Relaxed structures: P42/mnm CoF2(110) on Pmn21 Cu2HgSiS4(110)

3 cells of CoF2(110) on 1 of Cu2HgSiS4(110), with [1-10] along [001]; the film is strained by +4.2% and −4.6% in the plane and −0.6% along its normal. The learned potential PET-MAD placed the film on the substrate, for up to three pairs of terminations. DFT then relaxed up to 6 Å on each side of the interface, with the rest of the substrate held and the rest of the film rigid, and the same atoms of each slab alone.

The interface (36 Co, 20 Cu, 72 F, 10 Hg, 40 S and 10 Si atoms), relaxed in r2SCAN+rVV10:
188
Lattice="6.249 0 0 0 9.9333 0 0 0 57.6" pbc="T T F"
S 2.653 6.354 7.082
Hg 0.293 6.778 7.598
S 5.318 8.932 7.578
Cu 3.236 8.271 8.075
S 2.356 3.084 8.195
Si 3.094 4.982 8.677
S 5.25 4.908 8.774
Cu 0.268 3.074 8.875
S 2.049 9.687 9.282
Si 6.173 9.505 9.448
S 5.309 1.482 9.82
Cu 3.021 1.746 9.891
S 2.293 5.674 10.572
Cu 0.012 5.895 10.59
Hg 3.151 8.056 11.029
S 5.701 8.095 11.01
Hg 0.061 2.349 12.042
S 2.575 2.302 12.051
Cu 3.132 4.486 12.346
S 5.402 4.717 12.414
Cu 0.008 8.818 13.095
S 2.277 8.924 13.311
Si 3.1 0.942 13.62
S 5.23 0.814 13.771
S 2.106 5.47 14.137
Si 6.225 5.343 14.288
S 5.402 7.294 14.597
Cu 3.132 7.399 14.813
S 2.277 1.568 15.494
Cu 0.008 1.798 15.562
Hg 3.166 3.953 15.929
S 5.702 3.997 15.876
Hg 0.042 8.116 16.878
S 2.578 8.071 16.93
Cu 3.132 0.337 17.245
S 5.402 0.568 17.313
Cu 0.008 4.669 17.994
S 2.277 4.775 18.21
Si 3.1 6.726 18.519
S 5.23 6.598 18.669
S 2.106 1.321 19.036
Si 6.225 1.194 19.187
S 5.402 3.145 19.496
Cu 3.132 3.25 19.712
S 2.277 7.352 20.392
Cu 0.008 7.583 20.461
Hg 3.166 9.737 20.828
S 5.702 9.782 20.775
S 2.578 3.922 21.829
Hg 0.042 3.967 21.776
Cu 3.132 6.121 22.143
S 5.402 6.352 22.212
Cu 0.008 0.52 22.892
S 2.277 0.626 23.109
Si 3.1 2.577 23.418
S 5.23 2.449 23.568
S 2.106 7.106 23.935
Si 6.225 6.978 24.085
S 5.402 8.929 24.395
Cu 3.132 9.034 24.611
S 2.277 3.203 25.291
Cu 0.008 3.434 25.36
Hg 3.203 5.578 25.681
S 5.713 5.63 25.689
Hg 6.228 0.015 26.674
S 2.509 9.708 26.705
Cu 3.104 1.97 27.09
S 5.364 2.388 27.177
Cu 6.187 6.173 27.949
S 2.229 6.333 27.94
S 5.148 8.171 28.177
Si 3.024 8.27 28.257
S 2.084 3.137 28.822
Si 6.213 3.028 29.075
Cu 3.325 4.946 29.346
Hg 3.32 1.094 29.707
Cu 0.068 9.289 29.74
S 5.511 4.908 29.761
S 2.2 8.825 30.167
S 5.701 1.455 30.441
F 5.083 8.38 31.12
F 2.617 5.174 31.52
F 2.442 1.844 31.79
F 0.574 6.787 32.639
F 0.561 3.555 32.681
Co 5.617 5.15 32.729
Co 2.5 6.734 32.715
Co 5.633 1.85 32.786
Co 2.494 3.563 32.82
F 0.567 0.149 32.926
F 4.433 3.515 32.857
Co 5.576 8.438 32.912
Co 2.477 0.286 33.014
F 4.398 6.71 33.016
F 4.386 0.254 33.059
F 2.469 8.414 33.951
F 2.411 5.174 34.091
F 2.42 1.966 34.185
F 5.68 1.899 34.798
F 5.697 5.167 34.776
F 5.661 8.466 34.866
F 1.319 0.193 36.049
F 3.713 0.2 36.009
F 3.712 6.837 36.036
Co 2.515 8.478 36.036
Co 5.641 0.223 36.084
Co 2.516 1.883 36.109
F 3.722 3.541 36.079
Co 5.645 3.534 36.05
Co 2.509 5.181 36.068
F 1.314 6.845 36.075
Co 5.639 6.812 36.087
F 1.312 3.539 36.161
F 5.626 1.868 37.351
F 5.626 5.179 37.351
F 5.626 8.49 37.351
F 2.504 1.869 38.043
F 2.504 5.18 38.043
F 2.504 8.491 38.043
F 0.59 0.216 39.326
Co 2.501 0.214 39.326
F 4.413 0.209 39.325
Co 5.626 1.868 39.325
F 0.59 3.527 39.326
Co 2.501 3.525 39.326
F 4.413 3.52 39.325
Co 5.626 5.179 39.325
F 0.59 6.839 39.326
Co 2.501 6.837 39.326
F 4.413 6.831 39.325
Co 5.626 8.491 39.325
F 2.501 1.868 40.607
F 2.501 5.179 40.607
F 2.501 8.49 40.607
F 5.628 1.869 41.299
F 5.628 5.18 41.299
F 5.628 8.491 41.299
F 1.289 0.209 42.581
F 3.715 0.216 42.582
Co 5.626 0.214 42.581
Co 2.501 1.868 42.581
F 1.289 3.52 42.581
F 3.715 3.527 42.582
Co 5.626 3.525 42.581
Co 2.501 5.179 42.581
F 1.289 6.831 42.581
F 3.715 6.839 42.582
Co 5.626 6.837 42.581
Co 2.501 8.491 42.581
F 5.626 1.868 43.863
F 5.626 5.179 43.863
F 5.626 8.49 43.863
F 2.504 1.869 44.555
F 2.504 5.18 44.555
F 2.504 8.491 44.555
F 0.596 0.213 45.83
Co 2.504 0.212 45.78
F 4.413 0.213 45.824
F 0.596 3.524 45.83
Co 2.504 3.524 45.78
F 4.413 3.524 45.824
F 0.596 6.835 45.83
Co 2.504 6.835 45.78
F 4.413 6.835 45.824
Co 5.627 1.868 45.886
Co 5.627 5.179 45.886
Co 5.627 8.491 45.886
F 2.513 1.867 47.078
F 2.513 5.178 47.078
F 2.513 8.489 47.078
F 5.622 1.87 47.851
F 5.622 5.181 47.851
F 5.622 8.492 47.851
Co 2.509 1.868 49.009
Co 2.509 5.179 49.009
Co 2.509 8.491 49.009
F 1.35 0.213 49.208
F 3.667 0.211 49.233
F 1.35 3.524 49.208
F 3.667 3.522 49.233
F 1.35 6.835 49.208
F 3.667 6.834 49.233
Co 5.634 0.209 49.322
Co 5.634 3.52 49.322
Co 5.634 6.831 49.322
F 5.643 1.865 50.396
F 5.643 5.176 50.396
F 5.643 8.487 50.396

The strained slab of P42/mnm CoF2(110) alone (36 Co and 72 F atoms), relaxed in r2SCAN+rVV10:
108
Lattice="6.249 0 0 0 9.9333 0 0 0 32" pbc="T T F"
F 2.825 1.836 6.648
F 2.83 5.211 6.649
F 3.562 8.49 6.86
F 0.649 3.524 7.432
F 0.58 0.121 7.472
F 0.58 6.926 7.478
Co 2.636 3.523 7.717
Co 2.599 0.229 7.771
Co 2.601 6.817 7.771
Co 5.411 8.491 7.842
Co 5.854 1.873 7.978
Co 5.854 5.173 7.979
F 4.594 3.523 8.079
F 4.525 0.41 8.236
F 4.527 6.638 8.237
F 2.214 1.884 9.083
F 2.213 5.163 9.083
F 2.373 8.49 9.059
F 5.691 8.492 9.823
F 5.785 1.899 9.923
F 5.785 5.15 9.924
F 3.714 0.225 11.028
F 3.715 3.525 10.985
F 3.714 6.824 11.029
Co 5.642 0.206 11.114
Co 2.496 1.872 11.07
Co 2.495 5.177 11.07
Co 5.642 6.844 11.114
Co 2.51 8.492 11.069
F 1.314 0.2 11.156
F 1.323 3.524 11.217
Co 5.645 3.525 11.176
F 1.314 6.85 11.155
F 5.622 1.87 12.382
F 5.622 5.181 12.382
F 5.622 8.492 12.382
F 2.5 1.871 13.074
F 2.5 5.182 13.074
F 2.5 8.493 13.074
F 0.587 0.219 14.357
Co 2.497 0.217 14.356
F 4.41 0.211 14.355
Co 5.622 1.871 14.356
F 0.587 3.53 14.357
Co 2.497 3.528 14.356
F 4.41 3.523 14.355
Co 5.622 5.182 14.356
F 0.587 6.841 14.357
Co 2.497 6.839 14.356
F 4.41 6.834 14.355
Co 5.622 8.493 14.356
F 2.498 1.87 15.638
F 2.498 5.181 15.638
F 2.498 8.492 15.638
F 5.625 1.871 16.33
F 5.625 5.182 16.33
F 5.625 8.493 16.33
F 1.285 0.211 17.611
F 3.711 0.219 17.613
Co 5.622 0.217 17.612
Co 2.498 1.871 17.612
F 1.285 3.523 17.611
F 3.711 3.53 17.613
Co 5.622 3.528 17.612
Co 2.498 5.182 17.612
F 1.285 6.834 17.611
F 3.711 6.841 17.613
Co 5.622 6.839 17.612
Co 2.498 8.493 17.612
F 5.622 1.87 18.894
F 5.622 5.181 18.894
F 5.622 8.492 18.894
F 2.5 1.871 19.586
F 2.5 5.182 19.586
F 2.5 8.493 19.586
Co 2.501 0.215 20.81
Co 2.501 3.526 20.81
Co 2.501 6.837 20.81
F 0.593 0.215 20.86
F 4.409 0.215 20.854
Co 5.624 1.871 20.917
F 0.593 3.526 20.86
F 4.409 3.526 20.854
Co 5.624 5.182 20.917
F 0.593 6.837 20.86
F 4.409 6.837 20.854
Co 5.624 8.493 20.917
F 2.509 1.869 22.108
F 2.509 5.18 22.108
F 2.509 8.491 22.108
F 5.618 1.872 22.881
F 5.618 5.183 22.881
F 5.618 8.494 22.881
Co 2.506 1.871 24.04
Co 2.506 5.182 24.04
Co 2.506 8.493 24.04
F 1.346 0.215 24.239
F 1.346 3.526 24.239
F 1.346 6.837 24.239
F 3.663 0.214 24.264
F 3.663 3.525 24.264
F 3.663 6.836 24.264
Co 5.631 0.211 24.353
Co 5.631 3.522 24.353
Co 5.631 6.833 24.353
F 5.64 1.867 25.427
F 5.64 5.178 25.427
F 5.64 8.489 25.427
